Relaxed crystal structures

LiBiO2 (P4/nmm), relaxed in r2SCAN+D4:
{"group": "P4/nmm", "origin": 2, "cell": {"a": 3.433, "c": 9.372}, "sites": [["Li", "2a", 0.75, 0.25, 0], ["Bi", "2c", 0.25, 0.25, 0.3108], ["O", "2c", 0.25, 0.25, 0.095], ["O", "2c", 0.25, 0.25, 0.6874]]}

BiO2 (I41/a), relaxed in r2SCAN+D4:
{"group": "I4_1/a", "origin": 2, "cell": {"a": 5.441, "c": 11.42}, "sites": [["Bi", "4a", 0, 0.25, 0.125], ["Bi", "4b", 0, 0.25, 0.625], ["O", "16f", 0.1983, 1.0022, 0.2191]]}

BiO2 (I41/amd), relaxed in r2SCAN+D4:
{"group": "I4_1/amd", "origin": 2, "cell": {"a": 7.431, "c": 7.16}, "sites": [["Bi", "4a", 0, 0.75, 0.125], ["Bi", "4b", 0, 0.25, 0.375], ["O", "16h", 0, 0.4397, 0.1762]]}

BiO2 (P2/c), relaxed in r2SCAN+D4:
{"group": "P2/a", "cell": {"a": 5.612, "b": 5.734, "c": 5.405, "beta": 97.2}, "sites": [["Bi", "2f", 0.25, 0.323, 0.5], ["Bi", "2e", 0.25, 0.7955, 0], ["O", "4g", 0.5216, 0.4233, 0.2784], ["O", "4g", 0.101, 0.0843, 0.2396]]}

Bi6O13 (Imm2), relaxed in r2SCAN+D4:
{"group": "Imm2", "cell": {"a": 7.608, "b": 7.605, "c": 10.86}, "sites": [["Bi", "4c", 0.2509, 0, 0.0002], ["Bi", "4d", 0, 0.2519, 0.2478], ["Bi", "4c", 0.2344, 0, 0.5], ["O", "2a", 0, 0, 0.5897], ["O", "2a", 0, 0, 0.3251], ["O", "2a", 0, 0, 0.9294], ["O", "8e", 0.1973, 0.2174, 0.1172], ["O", "2b", 0.5, 0, 0.6695], ["O", "2b", 0.5, 0, 0.0738], ["O", "8e", 0.3067, 0.2159, 0.8823]]}

LiBi3O6 (R3), relaxed in r2SCAN+D4:
{"group": "R3", "cell": {"a": 5.784, "c": 14.453}, "sites": [["Bi", "3a", 0, 0, 0.988], ["Bi", "3a", 0, 0, 0.4882], ["Bi", "3a", 0, 0, 0.2013], ["Li", "3a", 0, 0, 0.7146], ["O", "9b", 0.427, 0.0205, 0.9339], ["O", "9b", 0.9625, 0.5762, 0.4339]]}

LiBi3O6 (P21/c), relaxed in r2SCAN+D4:
{"group": "P2_1/n", "cell": {"a": 5.587, "b": 6.137, "c": 7.847, "beta": 89.17}, "sites": [["Bi", "2b", 0.5, 0, 0], ["Li", "2c", 0, 0.5, 0], ["Bi", "4e", 0.9944, 0.0522, 0.251], ["O", "4e", 0.1294, 0.453, 0.2472], ["O", "4e", 0.6529, 0.3026, 0.0588], ["O", "4e", 0.1756, 0.1641, 0.9519]]}

LiBi3O6 (R3), relaxed in r2SCAN+D4:
{"group": "R3", "cell": {"a": 5.839, "c": 15.134}, "sites": [["Li", "3a", 0, 0, 0.005], ["Bi", "3a", 0, 0, 0.4899], ["Bi", "3a", 0, 0, 0.2008], ["Bi", "3a", 0, 0, 0.7096], ["O", "9b", 0.3932, 1.0149, 0.9291], ["O", "9b", 0.954, 0.5917, 0.4391]]}

LiBi3O6 (R-3), relaxed in r2SCAN+D4:
{"group": "R-3", "cell": {"a": 5.824, "c": 14.147}, "sites": [["Bi", "3a", 0, 0, 0], ["Li", "3b", 0, 0, 0.5], ["Bi", "6c", 0, 0, 0.2882], ["O", "18f", 0.0969, 0.3582, 0.0706]]}
